Relaxed point defects in LaZnAsO (P4/nmm)

Each is one defect in a periodic cell, named by the atoms that it adds and removes. Nearby atoms may have rearranged, and its site needn't be the most stable one. Unless it was free, the lattice is the bulk crystal's, which may come from another functional.

One O vacancy (As16La16O15Zn16, charge +1, atomic moments summing to 0.4 μB), relaxed in r2SCAN:
63
Lattice="-8.1796 -8.1796 0 8.1796 -8.1796 0 0 -8.1796 9.1081" pbc="T T T"
O -1.021 -15.335 0.011
O -1.014 -7.156 0.021
O -1.018 -3.066 -0.001
La -3.07 -11.243 1.211
La 1.028 -11.248 1.209
La 5.11 -11.248 1.211
La 1.044 -7.156 1.225
La 5.1 -7.156 1.223
La 1.029 -3.063 1.209
La 0.924 -15.334 1.284
La -2.955 -7.156 1.298
As -1.03 -17.371 3.027
As -5.108 -13.289 3.01
As -1.028 -13.299 3.025
As 3.07 -13.317 2.975
As -5.111 -9.173 2.978
As -1.015 -9.203 3.02
As 3.072 -9.204 3.01
As -1.015 -5.107 3.019
Zn 1.035 -17.367 4.53
Zn 1.036 -13.303 4.528
Zn 5.11 -13.301 4.526
Zn 3.061 -11.265 4.535
Zn -5.118 -11.228 4.535
Zn -3.068 -9.19 4.529
Zn 1.036 -9.197 4.542
Zn 1.036 -5.115 4.543
Zn -1.028 -19.42 4.566
Zn -3.075 -17.369 4.557
Zn -5.117 -15.335 4.565
Zn -1.045 -15.333 4.6
Zn 3.063 -15.334 4.563
Zn -3.076 -13.302 4.553
Zn -1.028 -11.249 4.565
Zn -1.005 -7.153 4.585
As 1.024 -19.417 6.081
As -3.1 -15.334 6.132
As 1.018 -15.334 6.094
As 5.115 -15.334 6.089
As 1.024 -11.254 6.08
As 5.103 -11.253 6.081
As -3.076 -11.239 6.081
As 1.047 -7.156 6.118
La -5.102 -17.484 7.815
La -5.103 -13.186 7.816
La -1.014 -21.473 7.893
La -1.02 -17.376 7.896
La 3.074 -17.365 7.878
La -1.019 -13.295 7.896
La 3.074 -13.306 7.879
La -1.014 -9.198 7.893
O -3.062 -21.468 9.102
O 1.077 -21.522 9.106
O -1.018 -19.425 9.107
O 3.073 -19.419 9.093
O 1.023 -17.382 9.104
O 5.117 -17.383 9.102
O -7.101 -17.327 9.105
O -3.122 -17.324 9.102
O 3.074 -15.336 9.107
O -3.122 -13.346 9.102
O 1.023 -13.289 9.105
O 3.073 -11.251 9.092

One As vacancy (As15La16O16Zn16, charge -3), loosely relaxed in r2SCAN:
63
Lattice="-8.1796 -8.1796 0 8.1796 -8.1796 0 0 -8.1796 9.1081" pbc="T T T"
O -0.958 -15.337 0.026
O 3.131 -7.16 0.029
La 1.059 -11.259 1.202
La 5.146 -11.255 1.188
La -3.033 -11.242 1.187
La -3.019 -7.161 1.177
La 1.06 -7.161 1.153
La 5.162 -7.157 1.217
La 1.058 -3.054 1.203
La 1.075 -15.34 1.287
As -1.043 -17.47 2.898
As -1.042 -13.213 2.9
As -5.11 -13.326 2.975
As 3.001 -13.271 3.025
As -5.18 -9.23 3.018
As -1.031 -9.164 3.004
As 3.072 -9.161 2.976
As -1.031 -5.161 3.006
Zn -5.046 -15.332 4.545
Zn 4.965 -13.445 4.521
Zn -3.007 -13.297 4.452
Zn 7.171 -11.271 4.504
Zn -5.129 -11.247 4.491
Zn -1.003 -11.228 4.505
Zn 3.056 -11.241 4.485
Zn 5.178 -9.193 4.455
Zn -3.214 -9.059 4.52
Zn 1.036 -9.149 4.504
Zn 1.033 -5.155 4.509
Zn 0.998 -17.304 4.65
Zn -0.724 -15.312 4.624
Zn -1.017 -7.161 4.619
Zn 1.023 -13.354 4.678
As -2.941 -15.336 6.006
As -3.054 -11.25 6.02
As 5.124 -11.248 6.019
As 1.027 -19.527 6.061
Zn 1.377 -15.34 6.052
As 5.182 -15.34 6.123
As 1.034 -11.134 6.062
As 1.112 -7.151 6.092
La -0.947 -17.404 7.801
La 3.124 -17.367 7.827
La -0.95 -13.269 7.798
La 3.123 -13.313 7.833
La -0.974 -21.495 7.868
La -5.07 -17.381 7.868
La -5.073 -13.292 7.86
La -0.98 -9.18 7.87
O -0.983 -19.411 9.049
O -0.962 -15.336 8.997
O -0.985 -11.266 9.048
O -3.023 -21.464 9.077
O 1.069 -21.484 9.099
O -5.076 -19.416 9.069
O 3.102 -19.443 9.068
O -7.113 -17.371 9.095
O -3.01 -17.37 9.071
O 1.064 -17.389 9.066
O 5.154 -17.39 9.08
O -5.064 -15.335 9.092
O -3.013 -13.307 9.07
O 1.06 -13.287 9.069

One As vacancy (As15La16O16Zn16, charge -2, atomic moments summing to 0.5 μB), relaxed in r2SCAN:
63
Lattice="-8.1796 -8.1796 0 8.1796 -8.1796 0 0 -8.1796 9.1081" pbc="T T T"
O -0.963 -15.337 0.022
O 3.133 -7.156 0.039
La 5.144 -11.261 1.198
La -3.038 -11.238 1.2
La 1.061 -11.249 1.193
La -3.024 -7.156 1.192
La 1.058 -7.156 1.163
La 5.162 -7.154 1.225
La 1.06 -3.066 1.19
La 1.077 -15.336 1.253
As -1.046 -17.452 2.912
As -1.048 -13.224 2.913
As -5.099 -13.318 2.985
As 3.01 -13.289 3.024
As -5.172 -9.201 3.026
As -1.036 -9.17 3.011
As 3.08 -9.174 2.985
As -1.037 -5.149 3.008
Zn 0.989 -17.336 4.529
Zn -5.033 -15.335 4.547
Zn 4.971 -13.444 4.539
Zn -3.013 -13.295 4.483
Zn 0.993 -13.337 4.527
Zn 7.147 -11.281 4.514
Zn -5.113 -11.243 4.49
Zn -1.031 -11.218 4.516
Zn 3.068 -11.248 4.489
Zn 1.036 -9.175 4.494
Zn 5.17 -9.2 4.483
Zn -3.209 -9.053 4.541
Zn 1.034 -5.14 4.49
Zn -0.74 -15.333 4.581
Zn -1.016 -7.157 4.617
As 1.026 -19.457 6.042
As -2.922 -15.339 6.015
Zn 1.434 -15.336 5.997
As -3.06 -11.245 6.038
As 1.03 -11.221 6.043
As 5.12 -11.25 6.038
As 5.196 -15.337 6.14
As 1.117 -7.156 6.071
La -0.968 -17.402 7.832
La -0.967 -13.273 7.833
La -0.975 -21.495 7.874
La -5.075 -17.382 7.867
La 3.139 -17.358 7.858
La -5.076 -13.29 7.866
La 3.138 -13.315 7.856
La -0.977 -9.179 7.875
O -0.967 -15.338 9.011
O -3.016 -21.459 9.092
O 1.066 -21.474 9.092
O -5.072 -19.413 9.075
O -0.989 -19.411 9.059
O 3.107 -19.439 9.076
O -7.113 -17.379 9.091
O -3.021 -17.37 9.079
O 1.062 -17.379 9.064
O 5.164 -17.394 9.098
O -5.06 -15.336 9.084
O -3.021 -13.305 9.074
O 1.062 -13.294 9.062
O -0.989 -11.264 9.058

One La vacancy (As16La15O16Zn16, charge -3), loosely relaxed in r2SCAN:
63
Lattice="-8.1796 -8.1796 0 8.1796 -8.1796 0 0 -8.1796 9.1081" pbc="T T T"
O -3.092 -13.27 0.028
O -5.088 -11.274 0.036
O -1.04 -11.22 0.029
O 3.091 -11.219 0.037
O -3.038 -9.223 0.029
O 1.023 -9.197 0.015
O 5.086 -9.223 0.03
O -1.014 -7.157 0.018
O 3.066 -7.157 0.022
O -3.039 -5.092 0.029
O 1.023 -5.117 0.016
O -1.041 -3.094 0.031
La 1.021 -11.318 1.21
La -3.067 -11.248 1.24
La 5.111 -11.247 1.24
La -3.135 -7.158 1.215
La 1.021 -7.157 1.225
La 5.183 -7.157 1.215
La 1.021 -2.997 1.209
As -1.032 -17.393 2.989
As -5.113 -13.292 3.037
As -1.034 -13.279 2.988
As 3.092 -13.272 2.997
As -5.088 -9.22 2.997
As -1.014 -9.201 3.044
As 3.068 -9.198 3.038
As -1.014 -5.113 3.043
Zn 1.03 -17.362 4.47
Zn -1.003 -15.335 4.491
Zn 3.043 -15.334 4.493
Zn -3.04 -13.272 4.539
Zn 1.029 -13.306 4.468
Zn 5.101 -13.266 4.547
Zn -3.08 -9.224 4.547
Zn 5.141 -9.219 4.539
Zn -1.042 -19.397 4.57
Zn -5.094 -15.334 4.582
Zn -7.148 -13.272 4.56
Zn -1.044 -11.276 4.571
Zn 3.091 -11.267 4.573
Zn -5.091 -11.223 4.575
Zn 1.033 -9.219 4.558
Zn -1.041 -7.155 4.588
As 1.024 -19.386 6.07
As -3.021 -15.336 6.065
As 1.022 -15.333 6.058
As 5.067 -15.336 6.067
As -3.066 -11.253 6.139
As 1.023 -11.286 6.068
As 5.113 -11.237 6.137
As 1.026 -7.155 6.088
La -0.976 -21.513 7.944
La -1.029 -17.393 7.919
La 3.084 -17.395 7.922
La -5.15 -17.34 7.947
La -5.151 -13.334 7.946
La -1.029 -13.28 7.92
La 3.082 -13.28 7.922
La -0.976 -9.161 7.945
O 1.025 -21.274 8.957
O -4.907 -15.336 8.96
O 6.96 -15.337 8.958
O 1.025 -9.4 8.956

One Zn vacancy (As16La16O16Zn15, charge -2), loosely relaxed in r2SCAN:
63
Lattice="-8.1796 -8.1796 0 8.1796 -8.1796 0 0 -8.1796 9.1081" pbc="T T T"
O -1 -15.337 0.018
O 1.025 -13.291 0.003
O -3.068 -9.201 0.001
O -5.103 -7.157 0.004
O -1.039 -7.155 0.019
O -3.07 -5.111 0.002
La 1.042 -15.342 1.249
La -3.082 -11.251 1.216
La 1.034 -11.239 1.214
La 5.101 -11.24 1.222
La 1.012 -7.163 1.217
La 5.119 -7.16 1.211
La 1.032 -3.065 1.215
La -3.085 -7.157 1.261
As -1.007 -17.369 3.039
As -5.108 -13.325 3.002
As -1.007 -13.3 3.037
As 3.065 -13.236 2.954
As -5.104 -9.256 2.953
As -1.035 -9.198 3.036
As 3.071 -9.168 3.004
As -1.032 -5.119 3.038
Zn 1.176 -17.242 4.535
Zn 1.173 -13.428 4.537
Zn 4.975 -13.429 4.536
Zn -3.058 -13.293 4.537
Zn 3.065 -11.254 4.503
Zn -5.115 -11.236 4.501
Zn 1.025 -9.203 4.534
Zn 5.122 -9.202 4.535
Zn -3.204 -9.067 4.536
Zn 1.027 -5.113 4.535
Zn -1.027 -19.426 4.565
Zn -1.006 -15.333 4.624
Zn -1.028 -11.246 4.567
Zn -1.04 -7.158 4.62
Zn 3.062 -7.156 4.56
As 1.033 -19.425 6.065
As -3.098 -15.339 6.098
As 0.996 -15.332 6.13
As 5.152 -15.34 6.134
As 1.033 -11.251 6.066
As 5.103 -11.251 6.068
As -3.077 -11.24 6.07
As 1.051 -7.157 6.1
La 3.068 -17.367 7.844
La 3.073 -13.306 7.839
La -1.015 -21.481 7.878
La -5.11 -17.395 7.889
La -1.017 -17.369 7.878
La -5.112 -13.281 7.884
La -1.021 -13.305 7.871
La -1.015 -9.193 7.881
O -1.021 -19.426 9.105
O 3.073 -19.409 9.085
O 1.021 -17.376 9.095
O 5.112 -17.379 9.091
O 3.069 -15.336 9.096
O 1.02 -13.298 9.098
O 5.113 -13.298 9.094
O -1.021 -11.251 9.103
O 3.069 -11.269 9.084
O 1.025 -9.203 9.104

One interstitial O atom (As16La16O17Zn16, charge -2), loosely relaxed in r2SCAN:
65
Lattice="-8.1796 -8.1796 0 8.1796 -8.1796 0 0 -8.1796 9.1081" pbc="T T T"
O 1.052 -13.274 0.005
O -1.015 -11.242 0.026
O -7.123 -9.211 0.004
O -3.092 -9.214 0.004
O -3.088 -5.093 0
O -1.01 -3.064 0.024
La 1.168 -15.333 1.235
La -3.095 -11.254 1.214
La 1.046 -11.234 1.214
La 5.088 -11.235 1.204
La -3.199 -7.151 1.221
La 1.019 -7.156 1.204
La 5.116 -7.156 1.199
La 1.051 -3.072 1.22
O 3.079 -15.385 2.429
As -1.006 -17.387 3.006
As -5.11 -13.406 3.004
As -1.009 -13.278 3.005
As -1.036 -9.208 3.003
As 3.073 -9.119 2.99
As -1.033 -5.099 3.002
As 3.059 -12.793 3.174
As -5.117 -9.752 3.198
Zn 3.067 -15.268 4.374
Zn -3.04 -17.36 4.514
Zn 1.08 -17.449 4.548
Zn -0.986 -15.335 4.538
Zn -3.041 -13.316 4.523
Zn 1.056 -13.213 4.547
Zn 5.079 -13.214 4.535
Zn -3.12 -9.267 4.538
Zn 1.006 -9.177 4.506
Zn -1.059 -7.156 4.538
Zn 3.068 -7.176 4.532
Zn 1.005 -5.142 4.519
Zn -1.021 -19.421 4.55
Zn -1.032 -11.238 4.554
Zn -5.117 -11.543 4.742
Zn 3.061 -10.987 4.716
As 1.078 -15.33 6.003
As 5.065 -15.332 5.998
As -3.035 -15.338 6.066
As 0.965 -11.185 6.15
As 5.171 -11.192 6.149
As 1.001 -7.16 6.063
As 0.959 -19.485 6.16
As -3.002 -11.295 6.162
La -5.106 -17.397 7.831
La 3.075 -17.369 7.847
La -5.108 -13.269 7.831
La 3.073 -13.297 7.85
La -0.995 -21.476 7.917
La -1.034 -17.371 7.913
La -1.03 -13.295 7.912
La -0.991 -9.19 7.916
O -5.108 -15.33 8.855
O 3.07 -19.393 9.06
O 1.038 -17.368 9.085
O 5.102 -17.373 9.083
O -0.982 -15.334 9.075
O 3.071 -15.333 9.077
O 7.13 -15.334 9.082
O 1.04 -13.299 9.088
O 5.1 -13.295 9.085
O 3.071 -11.274 9.061

One interstitial O atom (As16La16O17Zn16, charge -1, atomic moments summing to 0.7 μB), loosely relaxed in r2SCAN:
65
Lattice="-8.1796 -8.1796 0 8.1796 -8.1796 0 0 -8.1796 9.1081" pbc="T T T"
O 1.048 -13.282 0.003
O -1.013 -11.245 0.001
O -7.129 -9.21 0.001
O -3.089 -9.212 0.009
O -3.087 -5.103 0.006
O -1.015 -3.069 0.001
La 1.138 -15.337 1.241
La -3.083 -11.27 1.191
La 1.038 -11.227 1.196
La 5.096 -11.229 1.192
La -3.181 -7.156 1.238
La 1.019 -7.157 1.2
La 5.117 -7.157 1.192
La 1.038 -3.085 1.193
O 3.068 -15.406 2.612
As -1.005 -17.386 2.995
As -5.114 -13.361 3.021
As -1.009 -13.282 2.993
As -1.035 -9.207 2.995
As 3.069 -9.111 3.02
As -1.033 -5.101 2.993
As 3.066 -12.846 3.101
As -5.107 -9.666 3.094
Zn 1.083 -17.457 4.523
Zn -3.028 -17.354 4.523
Zn -0.995 -15.335 4.52
Zn 3.068 -15.233 4.541
Zn -3.028 -13.315 4.523
Zn 1.054 -13.208 4.522
Zn 5.087 -13.209 4.521
Zn -1.027 -11.239 4.539
Zn 7.16 -11.24 4.537
Zn -3.113 -9.278 4.522
Zn 0.994 -9.175 4.524
Zn -1.048 -7.155 4.522
Zn 0.991 -5.137 4.526
Zn -5.115 -15.332 4.571
Zn -5.113 -11.49 4.723
Zn 3.066 -11.009 4.698
As 1.055 -15.341 6.003
As 5.087 -15.345 6.004
As 0.979 -19.466 6.133
As -3.036 -15.333 6.078
As -3.018 -11.286 6.136
As 0.983 -11.21 6.129
As 5.16 -11.21 6.127
As 0.997 -7.157 6.081
La 3.075 -13.304 7.848
La -0.995 -21.483 7.908
La -5.105 -17.392 7.852
La -1.039 -17.369 7.908
La 3.074 -17.37 7.854
La -5.106 -13.281 7.855
La -1.036 -13.306 7.908
La -0.993 -9.193 7.908
O -5.109 -15.335 8.948
O 3.07 -19.395 9.057
O 1.031 -17.364 9.077
O 5.107 -17.369 9.079
O -0.996 -15.338 9.091
O 3.071 -15.336 9.078
O 7.14 -15.338 9.087
O 1.033 -13.31 9.077
O 5.106 -13.307 9.076
O 3.071 -11.28 9.051

One interstitial As atom (As17La16O16Zn16, charge +1), loosely relaxed in r2SCAN:
65
Lattice="-8.1796 -8.1796 0 8.1796 -8.1796 0 0 -8.1796 9.1081" pbc="T T T"
O 0.989 -9.2 0.087
O -1.032 -7.145 0.058
O 3.055 -7.138 0.104
O -3.116 -5.101 0.098
O 1 -5.092 0.081
O -1.041 -3.024 0.126
O 3.058 -11.336 0.192
O 5.176 -9.21 0.202
La -3.062 -11.259 1.099
La 0.99 -15.326 1.183
La -3.066 -7.206 1.168
La 1.055 -3.063 1.219
La 0.936 -11.271 1.263
La 0.995 -7.139 1.285
La 5.113 -7.091 1.275
La 5.129 -11.28 1.41
As -4.93 -9.41 2.757
As -1.133 -13.207 2.944
As -0.97 -17.355 3.05
As -5.151 -13.303 3.037
As 2.971 -13.244 2.994
As -1.01 -9.213 3.007
As 3.078 -9.223 3.061
As -1.081 -5.108 3.057
Zn 3.308 -15.418 3.878
Zn 1.179 -17.68 4.181
Zn -1.14 -15.282 4.42
Zn 0.93 -13.098 4.448
Zn -3.032 -9.277 4.496
Zn -1.014 -7.175 4.474
Zn -1.04 -19.432 4.628
Zn -3.058 -17.365 4.6
Zn -7.184 -13.269 4.575
Zn -3.093 -13.254 4.569
Zn 5.036 -13.251 4.557
Zn -5.059 -11.309 4.59
Zn -1.058 -11.226 4.596
Zn 1.022 -9.161 4.578
Zn 3.011 -7.152 4.572
Zn 3.032 -11.212 4.671
As 2.289 -16.164 5.853
As 4.921 -15.359 6.004
As 1.05 -19.38 6.073
As -3.124 -15.293 6.09
As -3.081 -11.211 6.147
As 5.102 -11.24 6.121
As 0.969 -11.141 6.119
As 0.916 -7.11 6.105
As 0.507 -14.773 6.195
La -1.032 -21.464 7.859
La -5.134 -17.375 7.859
La -0.98 -17.328 7.877
La -5.129 -13.276 7.948
La 3.001 -13.319 7.908
La -1.102 -13.198 8.042
La -1.045 -9.203 7.963
La 3.144 -17.489 8.231
O -1.009 -19.415 9.032
O -3.049 -17.376 8.995
O 5.092 -13.316 9.04
O 3.046 -11.261 9.03
O 0.981 -21.469 9.092
O -5.136 -15.336 9.093
O 7.132 -15.316 9.099
O 1.007 -9.188 9.104

One interstitial As atom (As17La16O16Zn16, charge +3), loosely relaxed in r2SCAN:
65
Lattice="-8.1796 -8.1796 0 8.1796 -8.1796 0 0 -8.1796 9.1081" pbc="T T T"
O -3.069 -13.292 0.006
O -1.042 -11.261 0.001
O -5.119 -7.153 0.036
O 1.01 -5.114 0.007
O -1.013 -3.078 0.004
O 3.062 -11.31 0.131
O -5.118 -11.235 0.068
O -7.16 -9.202 0.056
O -3.085 -9.202 0.053
O 0.957 -9.2 0.102
O 5.158 -9.197 0.125
O 3.062 -7.113 0.112
La 0.985 -15.309 1.203
La -3.057 -11.274 1.224
La -3.049 -7.126 1.196
La 0.995 -3.095 1.227
La 0.959 -11.269 1.269
La 5.16 -11.269 1.27
La 0.991 -7.124 1.275
La 5.122 -7.119 1.289
As 3.058 -13.063 2.88
As -0.931 -9.228 2.95
As -1.135 -17.411 2.951
As -5.124 -13.317 3.008
As -1.019 -13.313 3.023
As 3.06 -9.171 3.033
As -5.119 -9.118 3.028
As -1.039 -5.142 3.026
Zn 3.059 -14.833 4.337
Zn 0.723 -17.543 4.407
Zn -2.763 -9.352 4.428
Zn -1.074 -15.381 4.507
Zn -3.042 -13.35 4.547
Zn 1.017 -13.172 4.489
Zn 5.11 -13.176 4.489
Zn -0.984 -7.199 4.509
Zn -0.973 -11.304 4.587
Zn 7.087 -11.299 4.588
Zn 3.057 -11.155 4.616
Zn 1.056 -9.209 4.583
Zn 5.072 -9.21 4.583
Zn 3.055 -7.17 4.579
Zn 0.984 -5.167 4.556
Zn -5.121 -11.578 4.688
As 3.066 -16.984 5.42
As 1.087 -15.335 5.966
As 5.04 -15.339 5.974
As 1.003 -19.41 6.078
As -3.038 -15.34 6.114
As 1.018 -11.259 6.133
As 5.103 -11.262 6.13
As -3.061 -11.234 6.08
As 0.98 -7.161 6.12
La -1.027 -21.464 7.898
La -5.117 -17.38 7.933
La -5.118 -13.295 7.946
La -1.027 -13.286 7.906
La -1.041 -17.385 7.951
La 3.06 -13.278 7.959
La -1.016 -9.203 7.953
La 3.068 -17.424 8.262
O 0.995 -21.467 9.101
O -1.019 -15.325 9.101
O 7.139 -15.323 9.107
O -3.057 -13.283 9.099

One interstitial As atom (As17La16O16Zn16, charge -1), loosely relaxed in r2SCAN:
65
Lattice="-8.1796 -8.1796 0 8.1796 -8.1796 0 0 -8.1796 9.1081" pbc="T T T"
O -1.006 -15.325 0.015
O 1.014 -13.299 0.017
O -7.153 -9.196 0.018
O -5.131 -7.177 0.01
O -1.014 -7.168 0.044
O 3.065 -7.156 0.037
O 3.076 -11.295 0.121
O 1.029 -9.215 0.089
O 5.17 -9.211 0.127
O -3.146 -5.127 0.111
O 1.025 -5.108 0.098
O -1.027 -3.016 0.126
La -3.076 -11.245 1.108
La 1.02 -15.337 1.237
La 0.978 -11.246 1.23
La -3.085 -7.219 1.224
La 5.111 -7.106 1.23
La 1.071 -3.072 1.236
La 1.023 -7.162 1.274
La 5.104 -11.253 1.37
As -1.155 -13.149 2.865
As -4.985 -9.351 2.871
As -1.087 -17.291 3.015
As 3.131 -13.39 3.029
As -5.104 -13.334 3.012
As -1.038 -9.159 3.01
As 3.076 -9.214 3.033
As -1.036 -5.103 3.029
Zn 1.031 -17.722 4.126
Zn 1.014 -12.944 4.124
Zn 3.185 -15.503 4.507
Zn -1.143 -15.173 4.5
Zn -1.064 -11.189 4.549
Zn -1.029 -19.441 4.583
Zn -3.068 -17.355 4.606
Zn -5.135 -15.345 4.593
Zn -3.082 -13.265 4.565
Zn 5.126 -13.315 4.612
Zn -5.08 -11.304 4.556
Zn 3.069 -11.229 4.585
Zn -3.052 -9.226 4.568
Zn 1.014 -9.111 4.573
Zn -1.009 -7.147 4.589
Zn 1.032 -5.202 4.572
As 1.055 -19.573 6.037
As 1.447 -16.42 6.001
As 0.592 -14.247 6
As 0.989 -11.104 6.034
As 5.171 -15.362 6.122
As -3.125 -15.314 6.112
As -3.066 -11.246 6.13
As 5.113 -11.247 6.101
As 1.02 -7.155 6.133
La -1.005 -21.489 7.861
La -5.128 -17.371 7.85
La -0.952 -17.357 7.873
La -5.121 -13.305 7.934
La 3 -13.328 7.867
La -1.009 -9.197 7.942
La 3.164 -17.453 8.057
La -1.109 -13.222 8.091
O -1.001 -19.414 9.03
O -3.067 -17.373 9.014
O 5.099 -13.306 9.033
O 3.043 -11.263 9.027

One interstitial As atom (As17La16O16Zn16, charge -3), loosely relaxed in r2SCAN:
65
Lattice="-8.1796 -8.1796 0 8.1796 -8.1796 0 0 -8.1796 9.1081" pbc="T T T"
O -3.073 -13.265 0.031
O -0.998 -11.195 0.016
O 1.026 -9.194 0.036
O -0.978 -7.156 0.005
O 3.078 -7.135 0.002
La 0.997 -15.353 1.059
La -3.092 -7.156 1.096
La 1.002 -3.083 1.069
La -3.102 -11.238 1.151
La 1.033 -11.23 1.231
La 5.118 -11.236 1.17
La 1.033 -7.136 1.204
La 5.11 -7.139 1.187
As -5.206 -9.836 2.786
As -0.979 -17.365 2.979
As -5.109 -13.341 3.003
As -0.98 -13.295 2.98
As 3.094 -12.84 3.037
As 3.054 -9.141 3.015
As -1.021 -5.074 2.956
As 3.009 -15.448 3.142
As -1.203 -9.176 3.1
Zn 1.202 -17.372 4.496
Zn -3.01 -17.322 4.516
Zn -0.911 -15.348 4.499
Zn -3.018 -13.342 4.5
Zn 1.123 -13.314 4.523
Zn 5.085 -13.184 4.527
Zn -1.057 -11.274 4.533
Zn 7.181 -11.218 4.496
Zn 0.944 -9.159 4.502
Zn -1.141 -7.113 4.539
Zn 3.086 -7.149 4.509
Zn 0.989 -5.117 4.499
Zn -3.375 -9.435 4.575
Zn -5.132 -11.419 4.686
Zn 3.072 -11.045 4.69
Zn 3.282 -15.908 5.39
As -3.001 -15.333 6.049
As 1.035 -7.127 6.036
As 0.984 -19.434 6.105
As -3.034 -11.406 6.141
As 0.97 -11.193 6.082
As 5.191 -11.106 6.091
As 0.978 -15.266 6.19
As 5.309 -14.941 6.262
La -5.106 -17.384 7.76
La -5.109 -13.268 7.822
La -1.011 -13.306 7.839
La 3.101 -13.3 7.811
La -1.06 -9.165 7.782
La -1.013 -21.396 7.881
La -0.989 -17.355 7.871
La 3.069 -17.409 7.904
O -5.116 -15.336 8.939
O 3.068 -11.257 8.923
O -3.073 -17.38 9.02
O 7.114 -15.321 9.042
O -1.053 -11.233 9.012
O 0.992 -9.204 8.953
O 1.038 -21.431 9.075
O 3.068 -19.436 9.086
O 5.119 -17.365 9.082
O -3.074 -13.276 9.06
O 1.027 -13.311 9.057

One interstitial As atom (As17La16O16Zn16, charge +2, atomic moments summing to 0.6 μB), loosely relaxed in r2SCAN:
65
Lattice="-8.1796 -8.1796 0 8.1796 -8.1796 0 0 -8.1796 9.1081" pbc="T T T"
O -1.022 -15.348 0.014
O -3.062 -13.304 0.02
O 1.016 -13.312 0.021
O -1.029 -11.264 0.01
O -7.162 -9.218 0.038
O -3.078 -9.219 0.036
O 0.982 -9.217 0.05
O -5.116 -7.174 0.033
O -1.031 -7.168 0.012
O -3.075 -5.133 0.021
O 1 -5.126 0.02
O -1.026 -3.084 0.012
O 3.065 -11.31 0.086
O -5.119 -11.241 0.077
O 5.138 -9.219 0.066
O 3.062 -7.157 0.054
La 1.003 -15.35 1.226
La -3.048 -11.284 1.231
La -3.063 -7.17 1.223
La 0.983 -3.103 1.235
La 0.989 -11.267 1.252
La 5.132 -11.27 1.258
La 1.005 -7.165 1.254
La 5.112 -7.164 1.254
As 3.059 -13.169 2.895
As -1.101 -17.408 2.98
As -5.123 -13.395 3.002
As -1.06 -13.3 2.981
As -5.115 -9.346 2.98
As -0.953 -9.225 2.973
As 3.062 -9.204 3.026
As -1.004 -5.127 2.986
Zn 0.759 -17.56 4.485
Zn -1.097 -15.344 4.493
Zn 5.204 -13.151 4.473
Zn 0.913 -13.149 4.474
Zn -5.124 -11.458 4.536
Zn -2.82 -9.391 4.454
Zn -0.971 -7.171 4.494
Zn -3.077 -13.334 4.554
Zn -1.001 -11.3 4.607
Zn 7.114 -11.299 4.607
Zn 3.055 -11.191 4.574
Zn 1.051 -9.206 4.585
Zn 5.077 -9.206 4.586
Zn 3.057 -7.199 4.575
Zn 1.021 -5.161 4.551
Zn 3.053 -14.422 4.825
As 3.071 -16.688 5.225
As 5.168 -15.25 6.05
As 1.012 -19.458 6.085
As -3.051 -15.342 6.113
As 0.951 -15.25 6.051
As -3.069 -11.269 6.085
As 1.022 -11.241 6.123
As 5.095 -11.241 6.12
As 0.994 -7.164 6.114
La -1.001 -21.474 7.921
La -5.115 -17.39 7.933
La -1.044 -17.4 7.938
La -5.115 -13.315 7.929
La -1.051 -13.295 7.921
La -1.009 -9.219 7.941
La 3.063 -13.271 7.997
La 3.068 -17.455 8.101

One interstitial As atom (As17La16O16Zn16, charge -2, atomic moments summing to 0.5 μB), loosely relaxed in r2SCAN:
65
Lattice="-8.1796 -8.1796 0 8.1796 -8.1796 0 0 -8.1796 9.1081" pbc="T T T"
O 1.029 -9.199 0.023
La 1.002 -15.35 1.064
La -3.088 -11.246 1.148
La -3.075 -7.155 1.061
La 1.016 -3.079 1.117
La 1.032 -11.241 1.216
La 5.114 -11.245 1.178
La 1.032 -7.142 1.206
La 5.109 -7.144 1.184
As -5.169 -9.778 2.869
As -0.987 -17.38 2.98
As -5.108 -13.334 3.007
As -0.986 -13.288 2.977
As -1.117 -9.198 3.026
As 3.064 -9.148 3.023
As -1.036 -5.097 2.97
As 3.055 -15.357 3.131
As 3.086 -12.798 3.051
Zn 1.13 -17.41 4.492
Zn -3.019 -17.338 4.518
Zn -0.944 -15.341 4.482
Zn -3.026 -13.308 4.5
Zn 1.1 -13.288 4.522
Zn 5.078 -13.229 4.539
Zn -1.03 -11.258 4.526
Zn 7.163 -11.241 4.511
Zn -3.257 -9.327 4.482
Zn 0.972 -9.166 4.514
Zn -1.111 -7.149 4.501
Zn 3.074 -7.147 4.5
Zn 0.991 -5.123 4.498
Zn -5.126 -11.424 4.694
Zn 3.067 -11.031 4.726
Zn 3.157 -15.786 5.365
As -3.02 -15.314 6.044
As 1.013 -7.135 6.038
As 0.979 -19.444 6.108
As -3.029 -11.294 6.115
As 0.967 -11.197 6.107
As 5.181 -11.156 6.114
As 0.923 -15.271 6.184
As 5.288 -15.139 6.235
La -5.111 -17.384 7.783
La -5.116 -13.269 7.811
La -1.006 -13.29 7.843
La 3.083 -13.299 7.836
La -1.042 -9.184 7.822
La -1.012 -21.429 7.869
La -0.987 -17.368 7.862
La 3.068 -17.404 7.907
O -5.118 -15.332 8.936
O -3.068 -17.39 9.017
O -3.074 -13.269 9.034
O 3.067 -11.258 8.967
O -1.035 -11.243 9.049
O 1.01 -9.213 8.991
O -3.076 -21.456 9.107
O 1.036 -21.441 9.059
O -0.998 -19.397 9.104
O 3.068 -19.435 9.069
O 5.112 -17.376 9.103
O -0.965 -15.33 9.098
O 3.074 -15.322 9.105
O 7.119 -15.327 9.052
O 1.032 -13.3 9.072
